Relaxed structures from a DFT study of AlCl3 adsorbed on amorphous SiO2 with 4.1 F per nm²

They can include metastable forms and reference structures, such as a clean host or a free molecule. Learned potentials proposed many of the starting structures, and made any amorphous part.

A slab (AlCl3F6H6O54Si29), relaxed in r2SCAN+rVV10 with the first 34 atoms held:
99
Lattice="12.0481 0 0 -0.1842 12.0409 0 0 0 31" pbc="T T F"
H 6.495 8.504 5
H 1.397 2.37 5.221
H 5.891 4.253 5.189
H 11.44 11.547 5.236
O 0.269 11.591 5.618
O 0.771 2.226 5.933
O 8.161 3.645 6.092
H 10.633 4.226 6.212
Si 6.606 3.958 6.436
Si 6.571 8.685 6.449
Si 0.771 0.764 6.654
O 7.192 10.182 6.744
H 2.94 4.14 6.884
Si 9.444 3.98 7.027
O 5.941 2.668 7.147
O 7.549 7.546 7.092
O 5.076 8.57 7.086
O 2.237 0.405 7.21
O 6.488 5.182 7.481
O 9.145 0.083 7.704
O 11.695 0.874 7.784
O 9.067 5.368 7.81
O 3.884 10.753 7.875
O 9.703 2.679 7.951
Si 7.654 6.183 7.968
Si 7.948 10.878 8
Si 3.326 0.06 8.346
Si 10.2 1.178 8.301
Si 4.285 9.267 8.312
O 8.806 9.659 8.647
O 2.967 8.441 8.835
O 6.863 11.426 9.101
O 5.329 9.28 9.562
O 2.308 11.819 9.685
Si 3.01 4.298 8.328
O 3.007 5.893 8.457
O 4.47 1.164 8.657
Si 5.354 2.516 8.656
O 4.381 3.749 8.987
O 1.804 3.587 9.146
O 7.318 6.454 9.52
Si 2.851 7.02 9.573
O 6.54 2.62 9.766
O 10.351 1.11 9.905
Si 9.182 9.488 10.227
O 1.409 6.787 10.281
O 10.653 10.044 10.531
O 11.747 3.288 10.563
O 4.14 7.024 10.57
O 9.041 3.196 10.748
Si 1.322 3.31 10.673
O 9.015 7.97 10.736
Si 7.096 11.502 10.709
Si 10.457 2.393 10.896
Si 4.981 8.385 10.918
Si 7.606 2.453 10.965
Si 7.678 7.078 10.957
Si 2.013 0.278 11.144
O 7.959 0.878 11.057
O 8.143 10.358 11.102
O 1.969 1.912 11.204
O 0.324 11.809 11.386
O 6.418 7.944 11.516
O 1.734 4.574 11.63
Si 1.187 6.11 11.746
O 5.84 11.372 11.725
Si 11.414 10.609 11.839
O 4.02 9.232 11.888
O 8.009 5.92 12.024
O 2.775 11.57 12.219
O 11.717 6.076 12.344
O 10.694 1.857 12.401
O 7.067 2.835 12.447
O 0.19 9.348 12.403
O 1.922 7.188 12.723
O 10.359 11.287 12.912
Si 3.364 10.254 12.964
Si 10.167 0.734 13.397
Si 1.128 8.463 13.396
Si 5.876 11.402 13.369
Si 8.54 5.661 13.514
F 9.157 4.209 13.577
O 8.676 1.084 13.835
Si 7.301 1.958 13.801
F 7.133 10.586 13.85
O 6.127 0.869 13.911
Si 11.313 6.439 13.894
O 9.718 6.674 13.939
O 2.282 9.473 13.881
O 4.549 10.728 13.943
O 0.081 7.742 14.411
F 7.357 5.769 14.524
Cl 1.959 1.33 14.687
F 10.995 0.976 14.79
F 11.685 5.215 14.805
F 7.24 2.907 15.037
Al 0.428 0.641 15.956
Cl 0.031 10.599 16.097
Cl 11.979 1.805 17.604

A slab (AlCl3F6H6O54Si29), relaxed in r2SCAN+rVV10 with the first 34 atoms held:
99
Lattice="12.0481 0 0 -0.1842 12.0409 0 0 0 31" pbc="T T F"
H 6.495 8.504 5
H 1.397 2.37 5.221
H 5.891 4.253 5.189
H 11.44 11.547 5.236
O 0.269 11.591 5.618
O 0.771 2.226 5.933
O 8.161 3.645 6.092
H 10.633 4.226 6.212
Si 6.606 3.958 6.436
Si 6.571 8.685 6.449
Si 0.771 0.764 6.654
O 7.192 10.182 6.744
H 2.94 4.14 6.884
Si 9.444 3.98 7.027
O 5.941 2.668 7.147
O 7.549 7.546 7.092
O 5.076 8.57 7.086
O 2.237 0.405 7.21
O 6.488 5.182 7.481
O 9.145 0.083 7.704
O 11.695 0.874 7.784
O 9.067 5.368 7.81
O 3.884 10.753 7.875
O 9.703 2.679 7.951
Si 7.654 6.183 7.968
Si 7.948 10.878 8
Si 3.326 0.06 8.346
Si 10.2 1.178 8.301
Si 4.285 9.267 8.312
O 8.806 9.659 8.647
O 2.967 8.441 8.835
O 6.863 11.426 9.101
O 5.329 9.28 9.562
O 2.308 11.819 9.685
Si 3.01 4.298 8.328
O 3.006 5.893 8.457
O 4.47 1.164 8.657
Si 5.353 2.517 8.656
O 4.381 3.75 8.987
O 1.804 3.588 9.146
O 7.319 6.453 9.52
Si 2.851 7.021 9.573
O 6.54 2.62 9.766
O 10.351 1.11 9.905
Si 9.182 9.488 10.227
O 1.409 6.787 10.282
O 10.653 10.044 10.532
O 11.747 3.289 10.563
O 4.14 7.024 10.57
O 9.041 3.197 10.747
Si 1.322 3.311 10.673
O 9.015 7.97 10.736
Si 7.096 11.502 10.709
Si 10.457 2.393 10.896
Si 4.981 8.385 10.918
Si 7.606 2.454 10.965
Si 7.679 7.078 10.957
Si 2.013 0.278 11.144
O 7.959 0.879 11.057
O 8.143 10.359 11.102
O 1.969 1.912 11.203
O 0.325 11.81 11.386
O 6.419 7.944 11.516
O 1.734 4.574 11.63
Si 1.187 6.11 11.747
O 5.841 11.373 11.725
Si 11.414 10.609 11.839
O 4.02 9.233 11.889
O 8.01 5.921 12.024
O 2.775 11.571 12.22
O 11.718 6.075 12.346
O 10.694 1.857 12.4
O 7.068 2.836 12.447
O 0.191 9.349 12.403
O 1.922 7.188 12.723
O 10.359 11.288 12.912
Si 3.365 10.255 12.964
Si 10.167 0.734 13.397
Si 1.129 8.463 13.396
Si 5.877 11.403 13.369
Si 8.54 5.663 13.514
F 9.158 4.21 13.578
O 8.676 1.085 13.836
Si 7.302 1.959 13.801
F 7.133 10.588 13.85
O 6.128 0.87 13.911
Si 11.314 6.44 13.896
O 9.719 6.676 13.939
O 2.283 9.474 13.881
O 4.55 10.729 13.943
O 0.082 7.744 14.413
F 7.357 5.77 14.524
Cl 1.961 1.362 14.671
F 10.999 0.978 14.788
F 11.685 5.217 14.808
F 7.24 2.908 15.037
Al 0.441 0.662 15.948
Cl 0.065 10.619 16.1
Cl 11.988 1.832 17.591

A slab (AlCl3F6H6O54Si29), relaxed in r2SCAN+rVV10 with the first 34 atoms held:
99
Lattice="12.0481 0 0 -0.1842 12.0409 0 0 0 31" pbc="T T F"
H 6.495 8.504 5
H 1.397 2.37 5.221
H 5.891 4.253 5.189
H 11.44 11.547 5.236
O 0.269 11.591 5.618
O 0.771 2.226 5.933
O 8.161 3.645 6.092
H 10.633 4.226 6.212
Si 6.606 3.958 6.436
Si 6.571 8.685 6.449
Si 0.771 0.764 6.654
O 7.192 10.182 6.744
H 2.94 4.14 6.884
Si 9.444 3.98 7.027
O 5.941 2.668 7.147
O 7.549 7.546 7.092
O 5.076 8.57 7.086
O 2.237 0.405 7.21
O 6.488 5.182 7.481
O 9.145 0.083 7.704
O 11.695 0.874 7.784
O 9.067 5.368 7.81
O 3.884 10.753 7.875
O 9.703 2.679 7.951
Si 7.654 6.183 7.968
Si 7.948 10.878 8
Si 3.326 0.06 8.346
Si 10.2 1.178 8.301
Si 4.285 9.267 8.312
O 8.806 9.659 8.647
O 2.967 8.441 8.835
O 6.863 11.426 9.101
O 5.329 9.28 9.562
O 2.308 11.819 9.685
Si 3.006 4.292 8.331
O 2.991 5.887 8.473
O 4.467 1.165 8.656
Si 5.356 2.515 8.659
O 4.379 3.749 8.985
O 1.8 3.586 9.152
O 7.31 6.451 9.521
Si 2.857 7.026 9.577
O 6.529 2.615 9.78
O 10.345 1.1 9.903
Si 9.182 9.473 10.221
O 1.416 6.829 10.3
O 11.713 3.294 10.534
O 10.665 10.005 10.502
O 4.138 7.028 10.581
Si 1.28 3.31 10.664
O 9.009 7.955 10.735
Si 7.1 11.49 10.711
O 9.026 3.184 10.753
Si 10.441 2.375 10.91
Si 4.978 8.394 10.919
Si 7.596 2.439 10.982
Si 7.668 7.075 10.961
Si 2.002 0.28 11.138
O 7.952 0.866 11.06
O 8.144 10.341 11.094
O 1.924 1.914 11.213
O 0.339 11.759 11.374
O 6.409 7.947 11.522
O 1.67 4.584 11.631
Si 1.156 6.125 11.735
O 5.846 11.345 11.729
Si 11.37 10.607 11.824
O 3.987 9.247 11.864
O 7.99 5.921 12.038
O 2.771 11.624 12.25
O 11.666 6.173 12.287
O 10.713 1.863 12.403
O 0.11 9.324 12.44
O 7.064 2.809 12.468
O 1.864 7.163 12.785
O 10.307 11.307 12.828
Si 3.366 10.281 12.948
Si 1.111 8.484 13.38
Si 5.902 11.371 13.376
Si 10.248 0.742 13.466
Si 8.501 5.628 13.527
F 9.128 4.182 13.577
Si 7.345 1.931 13.823
O 2.254 9.501 13.842
F 7.133 10.517 13.841
O 6.176 0.828 13.928
O 8.73 1.101 13.861
Si 11.285 6.384 13.857
O 4.551 10.719 13.936
O 9.708 6.612 13.966
F 7.323 5.748 14.536
O 0.026 7.754 14.465
F 11.824 5.143 14.637
F 11.154 0.88 14.734
F 7.232 2.891 15.049
Cl 9.809 9.729 15.562
Al 11.417 8.53 16.183
Cl 1.086 9.535 16.825
Cl 10.864 6.757 17.158

A slab (AlCl3F6H6O54Si29), relaxed in r2SCAN+rVV10 with the first 34 atoms held:
99
Lattice="12.0481 0 0 -0.1842 12.0409 0 0 0 31" pbc="T T F"
H 6.495 8.504 5
H 1.397 2.37 5.221
H 5.891 4.253 5.189
H 11.44 11.547 5.236
O 0.269 11.591 5.618
O 0.771 2.226 5.933
O 8.161 3.645 6.092
H 10.633 4.226 6.212
Si 6.606 3.958 6.436
Si 6.571 8.685 6.449
Si 0.771 0.764 6.654
O 7.192 10.182 6.744
H 2.94 4.14 6.884
Si 9.444 3.98 7.027
O 5.941 2.668 7.147
O 7.549 7.546 7.092
O 5.076 8.57 7.086
O 2.237 0.405 7.21
O 6.488 5.182 7.481
O 9.145 0.083 7.704
O 11.695 0.874 7.784
O 9.067 5.368 7.81
O 3.884 10.753 7.875
O 9.703 2.679 7.951
Si 7.654 6.183 7.968
Si 7.948 10.878 8
Si 3.326 0.06 8.346
Si 10.2 1.178 8.301
Si 4.285 9.267 8.312
O 8.806 9.659 8.647
O 2.967 8.441 8.835
O 6.863 11.426 9.101
O 5.329 9.28 9.562
O 2.308 11.819 9.685
Si 3.067 4.348 8.318
O 3.183 5.943 8.392
O 4.478 1.154 8.657
Si 5.373 2.5 8.665
O 4.389 3.725 8.982
O 1.816 3.809 9.208
O 7.315 6.464 9.518
Si 2.904 7.005 9.547
O 6.556 2.612 9.776
O 10.392 1.132 9.902
O 1.451 6.595 10.186
Si 9.176 9.495 10.226
O 10.645 10.074 10.494
O 11.745 3.348 10.568
O 4.123 7.059 10.617
O 9.068 3.221 10.682
Si 1.303 3.347 10.657
O 9.018 7.974 10.734
Si 7.109 11.52 10.709
Si 10.466 2.409 10.906
Si 4.981 8.419 10.938
O 8.007 0.882 11.029
Si 7.655 2.458 10.956
Si 7.673 7.091 10.956
Si 1.998 0.31 11.122
O 1.973 1.95 11.096
O 8.124 10.346 11.1
O 0.299 11.885 11.343
O 6.418 7.964 11.52
Si 1.158 6.184 11.721
O 5.851 11.428 11.726
O 1.699 4.559 11.826
Si 11.368 10.698 11.798
O 4.033 9.304 11.894
O 7.998 5.938 12.028
O 2.74 11.642 12.238
Cl 4.496 3.574 12.343
O 11.71 6.127 12.332
O 10.685 1.908 12.412
O 0.167 9.461 12.385
O 7.238 2.848 12.464
O 1.883 7.37 12.537
O 10.307 11.343 12.845
Si 3.368 10.329 12.963
Si 1.112 8.571 13.34
Al 2.729 3.935 13.413
Si 5.894 11.463 13.371
Si 10.25 0.781 13.48
Si 8.539 5.73 13.521
F 9.205 4.304 13.621
Si 7.389 1.988 13.832
F 7.116 10.596 13.847
O 6.187 0.92 13.92
O 8.74 1.108 13.916
Si 11.293 6.526 13.882
O 9.705 6.789 13.895
O 2.27 9.551 13.873
O 4.541 10.824 13.94
Cl 1.668 2.303 14.185
O 0.101 7.816 14.364
F 7.371 5.85 14.545
F 11.136 0.871 14.768
F 11.625 5.309 14.81
Cl 2.842 5.542 14.752
F 7.275 2.963 15.047

A slab (F6H6O54Si29), relaxed in r2SCAN+rVV10 with the first 34 atoms held:
95
Lattice="12.0481 0 0 -0.1842 12.0409 0 0 0 27" pbc="T T F"
H 6.495 8.504 5
H 1.397 2.37 5.221
H 5.891 4.253 5.189
H 11.44 11.547 5.236
O 0.269 11.591 5.618
O 0.771 2.226 5.933
O 8.161 3.645 6.092
H 10.633 4.226 6.212
Si 6.606 3.958 6.436
Si 6.571 8.685 6.449
Si 0.771 0.764 6.654
O 7.192 10.182 6.744
H 2.94 4.14 6.884
Si 9.444 3.98 7.027
O 5.941 2.668 7.147
O 7.549 7.546 7.092
O 5.076 8.57 7.086
O 2.237 0.405 7.21
O 6.488 5.182 7.481
O 9.145 0.083 7.704
O 11.695 0.874 7.784
O 9.067 5.368 7.81
O 3.884 10.753 7.875
O 9.703 2.679 7.951
Si 7.654 6.183 7.968
Si 7.948 10.878 8
Si 3.326 0.06 8.346
Si 10.2 1.178 8.301
Si 4.285 9.267 8.312
O 8.806 9.659 8.647
O 2.967 8.441 8.835
O 6.863 11.426 9.101
O 5.329 9.28 9.562
O 2.308 11.819 9.685
Si 3.013 4.297 8.33
O 3.01 5.892 8.467
O 4.47 1.164 8.659
Si 5.359 2.515 8.661
O 4.383 3.748 8.987
O 1.804 3.591 9.148
O 7.308 6.457 9.519
Si 2.848 7.024 9.577
O 6.538 2.621 9.782
O 10.347 1.1 9.902
Si 9.182 9.479 10.222
O 1.404 6.795 10.285
O 10.661 10.021 10.498
O 11.737 3.281 10.551
O 4.128 7.036 10.586
Si 1.306 3.314 10.668
O 9.006 7.963 10.737
Si 7.102 11.496 10.709
O 9.046 3.184 10.756
Si 10.459 2.369 10.912
Si 4.971 8.398 10.922
Si 7.613 2.445 10.977
Si 7.664 7.081 10.957
Si 1.999 0.289 11.133
O 7.958 0.87 11.054
O 8.145 10.348 11.099
O 1.963 1.922 11.212
O 0.31 11.821 11.341
O 6.406 7.951 11.522
O 1.711 4.578 11.634
Si 1.177 6.116 11.746
O 5.848 11.36 11.73
Si 11.411 10.612 11.8
O 3.998 9.26 11.877
O 7.987 5.923 12.027
O 11.706 6.105 12.343
O 0.24 9.363 12.333
O 2.734 11.608 12.258
O 10.722 1.834 12.402
O 7.096 2.812 12.472
O 1.921 7.183 12.733
O 10.363 11.258 12.873
Si 3.353 10.279 12.962
Si 1.132 8.48 13.36
Si 5.895 11.384 13.373
Si 10.266 0.712 13.459
Si 8.534 5.669 13.51
F 9.181 4.231 13.574
O 8.741 1.057 13.847
Si 7.375 1.923 13.815
O 6.188 0.84 13.933
Si 11.295 6.492 13.884
O 9.698 6.706 13.93
O 2.271 9.493 13.885
F 7.115 10.518 13.853
O 4.539 10.751 13.939
O 0.051 7.815 14.38
F 7.361 5.76 14.534
F 11.142 0.859 14.753
F 11.69 5.298 14.824
F 7.298 2.875 15.051
